Relaxed point defects in Sr2SnO4 (Cmce)

Each is one defect in a periodic cell, named by the atoms that it adds and removes. Nearby atoms may have rearranged, and its site needn't be the most stable one. Unless it was free, the lattice is the bulk crystal's, which may come from another functional.

One interstitial Mn atom (MnO48Sn12Sr24, charge +3, atomic moments summing to 3.8 μB), relaxed in r2SCAN:
85
Lattice="0 0 -11.6118 8.5783 6.2671 -5.8059 8.5783 -6.2671 -5.8059" pbc="T T T"
O 15.73 -0.302 -21.734
Sn 14.236 0.063 -20.276
O 14.189 -1.979 -19.925
O 15.659 0.199 -18.786
O 12.825 0.533 -18.802
O 11.577 -1.952 -17.593
O 8.845 4.042 -17.466
Sn 11.422 0.117 -17.372
Sn 8.611 6.181 -17.376
Sr 14.192 -1.82 -17.316
Sr 14.433 1.879 -17.268
O 8.677 -4.331 -17.123
O 11.148 2.259 -16.937
O 10.008 -0.253 -15.968
O 7.151 0.069 -16.008
Mn 10.01 3.667 -15.969
O 15.744 -0.097 -15.917
O 12.865 0.07 -15.927
O 8.868 2.258 -14.998
O 5.833 -4.215 -14.845
Sr 5.586 1.879 -14.668
Sr 5.825 -1.82 -14.62
Sn 8.595 0.118 -14.563
Sr 8.512 -4.386 -14.535
Sr 11.446 -1.882 -14.513
Sn 14.334 -0.021 -14.474
O 11.177 4.042 -14.472
O 14.159 -2.055 -14.435
Sr 11.584 1.7 -14.372
O 8.442 -1.951 -14.342
Sr 8.172 4.455 -14.066
O 4.361 0.198 -13.152
O 10.007 0.175 -13.087
O 7.193 0.532 -13.132
O 15.805 -0.138 -13.029
O 12.951 0.104 -12.972
Sr 3.268 -1.813 -12.065
O 5.828 -1.979 -12.01
O 11.418 -2.058 -11.906
Sr 8.6 -1.81 -11.76
Sr 14.18 -1.837 -11.702
Sn 5.781 0.064 -11.66
Sn 8.57 -6.223 -11.575
Sn 11.434 -0.038 -11.604
Sr 14.35 1.813 -11.551
Sr 2.929 1.881 -11.593
O 8.557 4.237 -11.647
O 11.439 2.02 -11.453
O 8.574 -4.186 -11.413
Sr 8.63 1.826 -11.447
O 5.604 2.053 -11.285
O 1.424 -0.62 -10.156
O 4.282 -0.3 -10.206
O 7.199 -0.193 -10.225
O 10.008 -0.168 -10.163
O 12.815 -0.194 -10.096
O 2.759 1.937 -9.004
Sr 11.388 1.826 -8.877
O 8.579 2.019 -8.87
Sn 2.828 -0.086 -8.752
Sr 5.668 1.813 -8.771
Sr 8.61 -4.434 -8.743
O 5.849 -4.236 -8.709
Sn 8.584 -0.038 -8.72
Sr 8.635 4.427 -8.729
Sr 5.836 -1.838 -8.622
Sr 11.415 -1.811 -8.563
O 8.602 -2.059 -8.42
O 7.068 0.102 -7.351
O 4.216 -0.137 -7.298
O 1.367 0.07 -7.303
O 10.011 0.174 -7.237
Sr 8.434 1.7 -5.951
O 5.859 -2.055 -5.889
Sn 5.684 -0.021 -5.851
Sr 8.571 -1.882 -5.811
Sr 2.804 -1.838 -5.788
Sr 2.828 1.833 -5.774
O 5.592 2.031 -5.81
O 1.428 -0.084 -4.353
O 4.271 -0.096 -4.41
O 2.864 2.081 -3.105
O 2.883 -2.03 -2.872
Sn 2.868 0.044 -2.942
O 1.5 0.071 -1.401

One interstitial Mn atom (MnO48Sn12Sr24, charge +1, atomic moments summing to 3.9 μB), relaxed in r2SCAN:
85
Lattice="0 0 -11.6118 8.5783 6.2671 -5.8059 8.5783 -6.2671 -5.8059" pbc="T T T"
O 15.646 -0.282 -21.823
Sn 14.242 0.068 -20.295
O 14.244 -1.989 -19.927
O 15.726 0.265 -18.861
O 12.887 0.46 -18.772
O 11.552 -1.966 -17.641
Sr 14.171 -1.804 -17.371
Sn 11.417 0.119 -17.376
Sn 8.625 6.175 -17.388
Sr 14.394 1.886 -17.266
O 8.607 -4.304 -17.138
O 11.293 2.223 -16.934
O 9.926 -0.252 -16.054
O 15.649 -0.143 -16.011
O 7.096 -0.033 -15.975
Mn 10.032 3.518 -15.929
O 12.797 -0.059 -15.841
O 11.279 -4.281 -14.851
O 5.757 -4.192 -14.877
O 8.736 2.229 -14.949
Sr 5.654 1.884 -14.657
Sr 8.565 -4.401 -14.582
Sr 5.797 -1.814 -14.582
Sn 8.597 0.101 -14.563
Sr 11.398 -1.859 -14.513
Sn 14.338 -0.027 -14.477
O 14.241 -2.067 -14.323
O 8.474 -1.99 -14.309
Sr 11.692 1.764 -14.323
O 11.381 4.141 -14.29
Sr 8.213 4.513 -14.122
O 4.408 0.187 -13.208
O 10.093 0.17 -13.156
O 15.879 0.033 -13.125
O 7.234 0.441 -13.062
O 13.022 0.157 -12.909
O 5.78 -2.001 -12.001
Sr 3.188 -1.778 -12.036
O 11.456 -2.063 -11.93
Sr 8.564 -1.807 -11.76
Sr 14.205 -1.832 -11.705
Sn 5.763 0.057 -11.654
O 8.592 4.254 -11.708
Sn 8.564 -6.204 -11.568
Sn 11.439 -0.036 -11.607
Sr 14.419 1.824 -11.554
Sr 2.93 1.886 -11.579
Sr 8.641 1.851 -11.478
O 11.394 2.034 -11.434
O 8.538 -4.165 -11.339
O 5.619 2.074 -11.306
O 4.215 -0.23 -10.264
O 7.127 -0.243 -10.167
O 9.945 -0.179 -10.233
O 1.297 -0.53 -10.024
O 12.751 -0.213 -10.047
Sr 11.431 1.839 -8.88
O 8.505 2.027 -8.939
O 5.786 -4.218 -8.801
Sr 5.71 1.822 -8.793
Sr 8.606 -4.42 -8.734
Sn 2.812 -0.048 -8.743
Sn 8.579 -0.034 -8.731
Sr 8.605 4.416 -8.688
Sr 5.725 -1.812 -8.623
Sr 11.393 -1.811 -8.567
O 8.665 -2.058 -8.389
O 4.279 0.122 -7.347
O 7.104 0.101 -7.313
O 10.043 0.266 -7.303
O 1.437 0.164 -7.203
O 5.762 -2.051 -5.995
O 8.792 4.109 -6.048
Sr 8.396 1.739 -5.943
Sr 8.548 -1.867 -5.841
Sr 2.8 -1.826 -5.839
Sn 5.675 -0.004 -5.849
Sr 2.843 1.849 -5.759
O 5.688 2.057 -5.694
O 4.208 -0.111 -4.464
O 1.345 -0.083 -4.264
O 2.889 2.095 -3.138
Sn 2.867 0.056 -2.942
O 2.874 -2.023 -2.837
O 1.584 0.161 -1.334

One interstitial Mn atom (MnO48Sn12Sr24, charge -1, atomic moments summing to 3.7 μB), loosely relaxed in r2SCAN:
85
Lattice="0 0 -11.6118 8.5783 6.2671 -5.8059 8.5783 -6.2671 -5.8059" pbc="T T T"
O 15.682 -0.324 -21.817
O 14.356 1.973 -20.567
Sn 14.296 -0.047 -20.332
O 14.047 -2.014 -20.19
O 15.768 -0.016 -18.889
O 12.9 0.143 -18.813
O 11.379 -2.107 -17.623
Sr 14.325 -1.953 -17.559
Sr 8.596 -1.917 -17.357
Sn 11.411 -0.074 -17.388
Sr 14.289 1.673 -17.357
Sr 8.672 1.817 -17.427
Sn 8.599 6.207 -17.39
O 11.36 1.965 -17.207
O 8.562 -4.304 -17.02
O 9.953 -0.334 -15.954
O 15.68 -0.184 -16.013
O 12.827 -0.221 -15.912
O 7.029 -0.002 -15.863
Sr 5.552 2.03 -14.963
O 8.949 2.052 -15.04
O 14.297 2.027 -14.783
Sr 11.433 1.805 -14.651
Sr 5.668 -1.868 -14.552
Sr 8.594 -4.525 -14.504
Sr 11.434 -1.898 -14.513
Sn 14.311 -0.005 -14.508
Sn 8.531 0.1 -14.457
O 8.549 -2.071 -14.267
O 14.368 -2.032 -14.235
Sr 8.506 4.224 -14.242
O 11.439 4.089 -14.002
O 4.421 0.538 -13.271
O 10.075 0.223 -13.052
O 15.799 0.246 -13.094
O 12.94 0.213 -13.003
O 7.031 2.449 -12.973
O 5.142 -2.462 -12.302
Sn 6.132 0.848 -12.188
O 11.425 -2.041 -11.939
Sr 2.772 -1.913 -11.784
Sr 8.81 -1.878 -11.767
Sr 14.296 -1.809 -11.756
Sn 11.474 0.003 -11.598
O 8.806 4.246 -11.588
O 8.533 -4.221 -11.489
Sr 14.354 1.76 -11.458
Sr 2.891 1.769 -11.39
Sr 8.934 1.93 -11.4
O 11.459 2.037 -11.222
Mn 5.796 -1.343 -11.006
O 5.252 2.147 -10.91
O 4.172 -0.556 -10.184
O 9.957 -0.255 -10.197
O 1.342 -0.376 -10.052
O 12.835 -0.148 -10.145
O 7.008 -0.423 -9.87
O 11.361 -4.136 -9.132
O 8.492 1.949 -8.923
Sr 8.608 -4.43 -8.804
O 2.801 1.91 -8.836
Sn 2.851 -0.184 -8.686
Sn 8.588 -0.114 -8.658
Sr 11.566 1.855 -8.658
Sr 8.523 4.406 -8.718
Sr 11.41 -1.836 -8.587
Sr 5.756 1.772 -8.637
O 8.705 -2.128 -8.295
Sr 5.651 -1.984 -8.243
O 4.366 0.037 -7.298
O 10.097 0.191 -7.328
O 1.483 0.116 -7.178
O 7.265 0.031 -7.092
O 8.588 4.205 -6.218
Sr 2.885 1.817 -5.876
O 5.763 -2.092 -5.783
Sn 0.021 -0.003 -5.775
Sn 5.727 -0.002 -5.786
O 5.649 2.073 -5.82
Sr 2.832 -1.828 -5.721
O 4.191 -0.062 -4.464
O 1.335 -0.055 -4.228
Sn 2.861 0.12 -2.912
O 2.885 -1.951 -2.777
O 1.553 0.241 -1.337

One interstitial Mn atom (MnO48Sn12Sr24, charge +5, atomic moments summing to 1.9 μB), loosely relaxed in r2SCAN:
85
Lattice="0 0 -11.6118 8.5783 6.2671 -5.8059 8.5783 -6.2671 -5.8059" pbc="T T T"
O 15.778 -0.344 -21.715
O 14.362 2.011 -20.67
Sn 14.222 0.036 -20.272
O 14.179 -1.981 -19.882
O 15.64 0.222 -18.768
O 12.792 0.565 -18.782
O 11.531 -2.058 -17.54
O 8.98 4.036 -17.542
Sn 11.448 -0.068 -17.404
Sn 8.608 6.157 -17.411
Sr 14.255 -1.872 -17.269
Sr 14.454 1.88 -17.277
O 8.695 -4.375 -17.138
O 11.1 2.597 -16.705
O 10.015 -0.012 -15.974
O 12.843 0.149 -15.969
O 7.187 0.156 -15.985
Mn 10 3.673 -15.983
O 15.742 -0.072 -15.9
O 8.894 2.598 -15.263
Sr 5.777 -1.872 -14.679
Sr 5.576 1.879 -14.673
Sr 8.493 -4.443 -14.559
O 14.107 -2.064 -14.537
Sr 11.478 -1.934 -14.494
Sn 8.579 -0.061 -14.547
Sn 14.326 -0.038 -14.482
O 8.502 -2.051 -14.408
O 14.396 2.012 -14.445
O 10.999 4.028 -14.412
Sr 11.629 1.713 -14.32
Sr 8.166 4.519 -13.971
O 4.377 0.231 -13.169
O 7.231 0.568 -13.169
O 9.986 0.226 -13.123
O 15.786 -0.233 -13.029
O 12.93 0.02 -12.999
Sr 3.285 -1.743 -12.161
O 5.847 -1.98 -12.07
O 11.343 -2.069 -11.913
Sr 8.629 -1.852 -11.718
Sr 14.174 -1.852 -11.701
Sn 5.807 0.038 -11.676
Sn 8.564 -6.206 -11.555
Sn 11.429 -0.054 -11.618
Sr 2.948 1.821 -11.575
Sr 14.327 1.789 -11.571
O 8.525 4.239 -11.589
O 11.498 1.999 -11.495
O 8.57 -4.186 -11.384
Sr 8.605 1.807 -11.413
O 5.662 2.012 -11.273
O 1.455 -0.727 -10.191
O 4.27 -0.357 -10.214
O 7.218 -0.247 -10.233
O 10.018 -0.127 -10.167
O 12.823 -0.253 -10.116
O 2.79 1.886 -8.986
Sr 11.421 1.807 -8.92
Sr 5.687 1.789 -8.763
O 8.544 1.999 -8.838
Sr 8.653 4.42 -8.762
Sr 8.627 -4.451 -8.743
Sn 2.843 -0.122 -8.73
Sn 8.6 -0.055 -8.721
Sr 5.867 -1.85 -8.641
Sr 11.401 -1.852 -8.621
O 8.675 -2.07 -8.428
O 4.226 -0.276 -7.292
O 7.089 0.027 -7.349
O 1.334 0.071 -7.324
O 10.039 0.21 -7.213
Sr 8.4 1.708 -6.029
Sn 5.701 -0.045 -5.856
O 5.607 2.006 -5.907
O 5.94 -2.068 -5.792
Sr 2.789 -1.851 -5.757
Sr 8.554 -1.935 -5.838
Sr 2.829 1.814 -5.798
O 1.441 -0.088 -4.37
O 4.298 -0.081 -4.425
O 2.875 2.081 -3.156
Sn 2.885 0.061 -2.976
O 2.924 -2.029 -2.936
O 1.521 0.069 -1.42

One interstitial Mn atom (MnO48Sn12Sr24, charge +7, atomic moments summing to 3.6 μB), loosely relaxed in r2SCAN:
85
Lattice="0 0 -11.6118 8.5783 6.2671 -5.8059 8.5783 -6.2671 -5.8059" pbc="T T T"
O 15.762 -0.31 -21.699
O 14.369 2.032 -20.645
Sn 14.221 0.047 -20.257
O 14.168 -1.973 -19.909
O 15.63 0.23 -18.759
O 12.797 0.572 -18.782
O 11.531 -2.038 -17.521
O 8.968 4.037 -17.516
Sn 11.445 -0.047 -17.393
Sn 8.601 6.148 -17.406
Sr 14.233 -1.841 -17.274
Sr 14.436 1.884 -17.281
O 8.68 -4.378 -17.167
O 11.096 2.596 -16.705
O 10.008 -0.008 -15.968
O 7.161 0.195 -15.967
O 12.856 0.19 -15.969
Mn 10.005 3.673 -15.969
O 15.739 -0.002 -15.886
O 8.914 2.595 -15.233
Sr 5.781 -1.839 -14.663
Sr 5.575 1.881 -14.652
Sr 8.521 -4.432 -14.562
O 14.123 -2.055 -14.609
Sr 11.452 -1.925 -14.501
Sn 8.572 -0.044 -14.542
Sn 14.319 -0.027 -14.469
O 8.486 -2.036 -14.414
O 11.031 4.037 -14.417
Sr 11.609 1.714 -14.311
Sr 8.173 4.529 -13.969
O 4.387 0.226 -13.174
O 7.221 0.574 -13.151
O 9.973 0.219 -13.107
O 15.764 -0.277 -13.013
O 12.91 -0.041 -13.008
Sr 3.265 -1.737 -12.159
O 5.854 -1.972 -12.022
O 11.341 -2.059 -11.859
Sr 8.618 -1.833 -11.708
Sn 5.795 0.047 -11.679
Sn 8.566 -6.201 -11.551
Sr 14.182 -1.838 -11.638
Sn 11.417 -0.043 -11.612
Sr 2.916 1.833 -11.572
Sr 14.337 1.783 -11.588
O 8.465 4.259 -11.56
O 11.519 2.002 -11.516
O 8.585 -4.182 -11.4
Sr 8.602 1.821 -11.414
O 5.646 2.032 -11.29
O 1.435 -0.724 -10.167
O 4.259 -0.315 -10.232
O 7.192 -0.186 -10.214
O 10.008 -0.081 -10.162
O 12.826 -0.197 -10.109
O 2.764 1.889 -8.961
Sr 11.422 1.82 -8.911
O 8.502 2.002 -8.806
Sr 8.629 4.428 -8.751
Sr 8.643 -4.446 -8.709
Sr 5.842 -1.837 -8.683
Sn 2.839 -0.12 -8.724
Sn 8.603 -0.044 -8.709
Sr 5.675 1.786 -8.74
Sr 11.395 -1.84 -8.615
O 5.819 -4.252 -8.549
O 8.67 -2.059 -8.469
O 4.25 -0.287 -7.307
O 1.342 0.05 -7.301
O 7.103 -0.03 -7.32
O 10.045 0.215 -7.217
Sr 8.41 1.711 -6.012
O 5.611 2.015 -5.972
Sn 5.699 -0.03 -5.855
Sr 8.565 -1.926 -5.819
Sr 2.811 -1.842 -5.758
Sr 2.81 1.818 -5.806
O 5.913 -2.056 -5.722
O 1.432 -0.088 -4.358
O 4.284 -0.012 -4.436
O 2.853 2.084 -3.114
O 2.975 -2.012 -2.957
Sn 2.875 0.067 -2.969
O 1.516 0.043 -1.416

One interstitial Mn atom (MnO48Sn12Sr24, atomic moments summing to 2.8 μB), loosely relaxed in r2SCAN:
85
Lattice="0 0 -11.6118 8.5783 6.2671 -5.8059 8.5783 -6.2671 -5.8059" pbc="T T T"
O 15.709 -0.282 -21.798
O 14.304 1.973 -20.635
Sn 14.307 -0.047 -20.334
O 12.862 0.124 -18.859
O 15.746 0.143 -18.885
O 11.474 -2.061 -17.627
Sr 14.286 -1.825 -17.488
Sn 11.388 -0.033 -17.393
Sr 8.62 1.85 -17.408
Sn 8.582 6.258 -17.4
Sr 14.246 1.562 -17.343
O 11.307 1.988 -17.162
O 8.54 -4.237 -17.038
O 15.702 -0.223 -15.98
O 9.987 -0.339 -15.935
O 12.854 -0.146 -15.941
O 7.121 -0.038 -15.925
O 8.857 2.099 -14.941
Sr 5.637 1.908 -14.776
O 11.296 -4.202 -14.636
Sr 11.411 1.86 -14.637
Sr 8.554 -4.396 -14.492
Sr 5.708 -1.895 -14.534
Sr 11.52 -1.806 -14.459
Sn 14.31 0.037 -14.488
Sn 8.573 0.113 -14.496
Sr 8.578 4.408 -14.405
O 14.236 -1.995 -14.217
O 8.396 -1.934 -14.193
O 5.747 4.199 -14.235
O 15.759 0.215 -13.068
O 4.242 0.568 -13.126
O 7.189 0.799 -13.121
O 10.028 0.201 -13.04
O 12.893 0.309 -13.035
O 5.079 -2.607 -12.322
O 11.499 -2.001 -11.922
Sr 8.957 -1.872 -11.75
O 8.616 4.211 -11.817
Sr 2.836 -1.87 -11.691
Sr 14.294 -1.808 -11.714
Sn 5.693 0.385 -11.743
Sn 11.483 0.056 -11.587
Sn 8.582 6.25 -11.604
Sr 14.361 1.813 -11.492
O 8.6 -4.229 -11.442
Sr 2.742 1.867 -11.409
Sr 8.714 1.876 -11.431
O 11.411 2.073 -11.246
Mn 6.197 -1.858 -11.148
O 5.731 2.217 -11.047
O 4.243 -0.084 -10.168
O 7.194 -0.565 -10.1
O 1.39 -0.246 -10.109
O 10.033 -0.182 -10.143
O 12.872 -0.248 -10.147
O 11.345 -4.163 -9.14
O 5.8 -4.199 -8.968
O 8.416 1.951 -8.922
Sr 8.572 -4.403 -8.831
Sn 8.589 -0.108 -8.676
Sn 2.85 -0.005 -8.695
Sr 11.545 1.88 -8.665
Sr 8.573 4.411 -8.659
Sr 11.41 -1.843 -8.584
Sr 5.761 1.859 -8.619
O 2.937 -2.049 -8.391
Sr 5.553 -1.86 -8.373
O 8.801 -2.108 -8.292
O 10.024 0.233 -7.269
O 7.148 0.034 -7.219
O 1.448 0.122 -7.221
O 4.294 0.158 -7.231
O 8.606 4.233 -6.15
O 5.716 -2.053 -5.853
Sr 8.548 -1.851 -5.795
Sr 2.835 -1.815 -5.795
Sn 5.718 0.013 -5.772
Sr 2.873 1.84 -5.817
O 5.714 2.073 -5.701
O 4.256 -0.111 -4.36
O 1.369 -0.182 -4.313
Sn 2.82 0.093 -2.906
O 2.793 -1.955 -2.678
O 1.444 0.312 -1.405

One interstitial Mn atom (MnO48Sn12Sr24, charge +2, atomic moments summing to 4.7 μB), loosely relaxed in r2SCAN:
85
Lattice="0 0 -11.6118 8.5783 6.2671 -5.8059 8.5783 -6.2671 -5.8059" pbc="T T T"
O 15.707 -0.255 -21.754
Sn 14.239 0.055 -20.283
O 14.237 -1.987 -19.941
O 15.674 0.207 -18.808
O 12.832 0.448 -18.808
O 11.567 -1.972 -17.612
Sr 14.212 -1.826 -17.357
Sn 11.417 0.098 -17.371
Sn 8.623 6.175 -17.385
Sr 14.38 1.881 -17.277
O 8.639 -4.313 -17.129
O 11.26 2.188 -16.986
O 10.005 -0.279 -15.97
O 7.164 -0.011 -16.027
Mn 10.01 3.463 -15.966
O 15.725 -0.139 -15.935
O 12.848 -0.01 -15.902
O 8.757 2.188 -14.95
O 5.795 -4.213 -14.832
Sr 5.64 1.883 -14.658
Sr 8.533 -4.396 -14.561
Sr 5.802 -1.826 -14.578
Sn 8.601 0.097 -14.564
O 14.368 2.033 -14.589
Sr 11.441 -1.88 -14.498
Sn 14.335 -0.028 -14.478
O 14.195 -2.062 -14.358
O 8.451 -1.974 -14.323
Sr 11.658 1.741 -14.336
O 11.29 4.104 -14.327
Sr 8.246 4.5 -14.132
O 15.811 -0.001 -13.058
O 4.351 0.203 -13.135
O 10.031 0.178 -13.1
O 7.19 0.448 -13.122
O 12.976 0.117 -12.946
O 5.782 -1.989 -11.992
Sr 3.193 -1.768 -12.001
O 11.419 -2.059 -11.918
Sr 8.599 -1.822 -11.756
Sr 14.231 -1.833 -11.7
Sn 5.777 0.054 -11.653
O 8.578 4.247 -11.699
Sn 8.565 -6.219 -11.572
Sn 11.436 -0.041 -11.599
Sr 2.912 1.872 -11.57
Sr 8.627 1.844 -11.477
Sr 14.392 1.81 -11.544
O 8.527 -4.185 -11.359
O 11.423 2.013 -11.429
O 5.642 2.054 -11.299
O 1.42 -0.522 -10.151
O 4.3 -0.253 -10.19
O 7.203 -0.215 -10.229
O 10.005 -0.193 -10.165
O 12.806 -0.214 -10.089
O 2.793 1.956 -9.003
O 8.59 2.013 -8.895
Sr 5.63 1.81 -8.781
Sr 11.394 1.843 -8.848
Sr 8.593 -4.431 -8.736
Sn 2.816 -0.089 -8.744
Sn 8.581 -0.042 -8.725
Sr 8.639 4.42 -8.679
Sr 5.781 -1.832 -8.623
Sr 11.416 -1.822 -8.568
O 8.604 -2.059 -8.408
O 7.047 0.114 -7.373
O 4.215 0.005 -7.273
O 1.363 0.145 -7.286
O 9.991 0.18 -7.229
O 5.819 -2.062 -5.965
Sr 8.363 1.74 -5.986
O 8.739 4.103 -6
Sr 8.573 -1.879 -5.827
Sr 2.799 -1.846 -5.839
Sn 5.683 -0.027 -5.846
Sr 2.845 1.838 -5.78
O 5.65 2.033 -5.732
O 4.284 -0.135 -4.397
O 1.426 -0.084 -4.349
O 2.91 2.081 -3.154
Sn 2.874 0.047 -2.944
O 2.864 -2.021 -2.822
O 1.509 0.144 -1.413

One interstitial Mn atom (MnO48Sn12Sr24, charge +4, atomic moments summing to 2.9 μB), loosely relaxed in r2SCAN:
85
Lattice="0 0 -11.6118 8.5783 6.2671 -5.8059 8.5783 -6.2671 -5.8059" pbc="T T T"
O 15.737 -0.307 -21.722
Sn 14.219 0.067 -20.263
O 14.172 -1.966 -19.906
O 15.643 0.212 -18.772
O 12.797 0.601 -18.771
O 11.587 -1.99 -17.586
O 8.887 4.037 -17.468
Sn 11.427 0.03 -17.377
Sn 8.61 6.172 -17.379
Sr 14.222 -1.838 -17.295
Sr 14.459 1.888 -17.264
O 8.673 -4.345 -17.134
O 11.048 2.397 -16.813
O 10.008 -0.233 -15.965
O 7.166 0.132 -15.992
Mn 10.013 3.639 -15.969
O 15.741 -0.084 -15.908
O 12.85 0.13 -15.94
O 8.975 2.405 -15.125
O 5.812 -4.223 -14.851
Sr 5.558 1.888 -14.671
Sr 5.793 -1.838 -14.643
Sn 8.588 0.025 -14.556
Sr 8.498 -4.406 -14.54
O 14.122 -2.05 -14.487
Sr 11.468 -1.906 -14.493
Sn 14.332 -0.022 -14.471
O 11.144 4.033 -14.48
O 8.428 -1.994 -14.346
Sr 11.598 1.703 -14.337
Sr 8.158 4.49 -14.04
O 4.377 0.209 -13.167
O 7.221 0.602 -13.163
O 9.996 0.191 -13.105
O 15.805 -0.189 -13.028
O 12.948 0.077 -12.971
Sr 3.28 -1.779 -12.092
O 5.845 -1.966 -12.029
O 11.389 -2.059 -11.897
Sr 8.613 -1.829 -11.733
Sr 14.174 -1.834 -11.695
Sn 5.798 0.067 -11.673
Sn 8.567 -6.219 -11.567
Sn 11.429 -0.041 -11.605
Sr 14.351 1.807 -11.558
Sr 2.941 1.862 -11.589
O 8.539 4.239 -11.629
O 11.445 2.016 -11.475
O 8.581 -4.189 -11.402
Sr 8.627 1.825 -11.427
O 5.624 2.045 -11.28
O 1.423 -0.672 -10.154
O 4.273 -0.303 -10.22
O 7.207 -0.202 -10.231
O 10.008 -0.149 -10.162
O 12.805 -0.203 -10.09
O 2.761 1.923 -8.993
Sr 11.391 1.824 -8.896
Sr 5.67 1.808 -8.766
O 8.57 2.016 -8.849
Sr 8.616 -4.443 -8.732
O 5.85 -4.238 -8.669
Sn 2.83 -0.094 -8.75
Sn 8.587 -0.04 -8.717
Sr 8.641 4.429 -8.736
Sr 5.839 -1.834 -8.631
Sr 11.402 -1.828 -8.585
O 8.628 -2.059 -8.427
O 7.071 0.076 -7.351
O 4.216 -0.189 -7.299
O 1.348 0.056 -7.316
O 10.02 0.191 -7.217
Sr 8.42 1.706 -5.985
Sn 5.687 -0.021 -5.853
O 5.895 -2.049 -5.837
Sr 8.551 -1.905 -5.83
Sr 2.798 -1.836 -5.78
Sr 2.822 1.824 -5.785
O 5.592 2.03 -5.849
O 1.428 -0.089 -4.353
O 4.274 -0.082 -4.419
O 2.859 2.08 -3.115
Sn 2.872 0.05 -2.951
O 2.902 -2.027 -2.891
O 1.519 0.06 -1.39

One interstitial Mn atom (MnO48Sn12Sr24, charge +6, atomic moments summing to 2.8 μB), loosely relaxed in r2SCAN:
85
Lattice="0 0 -11.6118 8.5783 6.2671 -5.8059 8.5783 -6.2671 -5.8059" pbc="T T T"
O 15.769 -0.336 -21.711
O 14.373 2.019 -20.656
Sn 14.225 0.038 -20.267
O 14.177 -1.985 -19.906
O 15.636 0.212 -18.768
O 12.795 0.561 -18.791
O 11.536 -2.051 -17.527
O 8.983 4.032 -17.537
Sn 11.45 -0.06 -17.401
Sn 8.605 6.145 -17.414
Sr 14.249 -1.856 -17.272
Sr 14.455 1.876 -17.292
O 8.685 -4.384 -17.152
O 11.103 2.593 -16.704
O 10.023 -0.016 -15.966
O 7.177 0.182 -15.983
O 12.859 0.178 -15.978
Mn 10.004 3.667 -15.979
O 15.744 -0.037 -15.895
O 8.9 2.591 -15.259
Sr 5.783 -1.858 -14.671
Sr 5.573 1.873 -14.654
Sr 8.508 -4.441 -14.556
O 14.109 -2.065 -14.594
Sr 11.465 -1.935 -14.499
Sn 8.579 -0.052 -14.548
Sn 14.327 -0.036 -14.481
O 8.499 -2.044 -14.421
O 14.401 2.01 -14.382
O 11.005 4.026 -14.414
Sr 11.624 1.71 -14.317
Sr 8.182 4.518 -13.968
O 4.381 0.223 -13.17
O 7.223 0.559 -13.166
O 9.977 0.23 -13.114
O 15.772 -0.277 -13.023
O 12.921 -0.03 -13.012
Sr 3.271 -1.746 -12.168
O 5.848 -1.986 -12.048
O 11.336 -2.067 -11.887
Sr 8.63 -1.847 -11.719
Sr 14.174 -1.846 -11.664
Sn 5.802 0.033 -11.679
Sn 8.567 -6.207 -11.556
Sn 11.424 -0.054 -11.62
Sr 2.936 1.824 -11.58
Sr 14.331 1.78 -11.586
O 8.508 4.243 -11.575
O 11.531 1.994 -11.51
O 8.578 -4.187 -11.402
Sr 8.596 1.808 -11.416
O 5.665 2.018 -11.292
O 1.447 -0.73 -10.183
O 4.269 -0.344 -10.225
O 7.208 -0.228 -10.23
O 10.019 -0.099 -10.165
O 12.829 -0.232 -10.114
O 2.79 1.882 -8.976
Sr 11.419 1.809 -8.918
Sr 5.682 1.781 -8.755
O 8.518 1.996 -8.823
Sr 8.649 4.42 -8.764
Sr 8.638 -4.452 -8.732
Sr 5.862 -1.849 -8.676
Sn 2.844 -0.128 -8.728
Sn 8.602 -0.052 -8.719
Sr 11.394 -1.848 -8.619
O 8.681 -2.068 -8.453
O 4.241 -0.308 -7.301
O 7.094 -0.014 -7.338
O 1.34 0.06 -7.319
O 10.041 0.209 -7.212
Sr 8.406 1.708 -6.032
O 5.607 2.003 -5.964
Sn 5.701 -0.046 -5.86
Sr 2.79 -1.852 -5.759
Sr 8.565 -1.935 -5.833
Sr 2.81 1.814 -5.808
O 5.937 -2.068 -5.739
O 1.442 -0.084 -4.369
O 4.299 -0.041 -4.431
O 2.872 2.082 -3.138
O 2.947 -2.022 -2.954
Sn 2.882 0.063 -2.975
O 1.518 0.056 -1.422
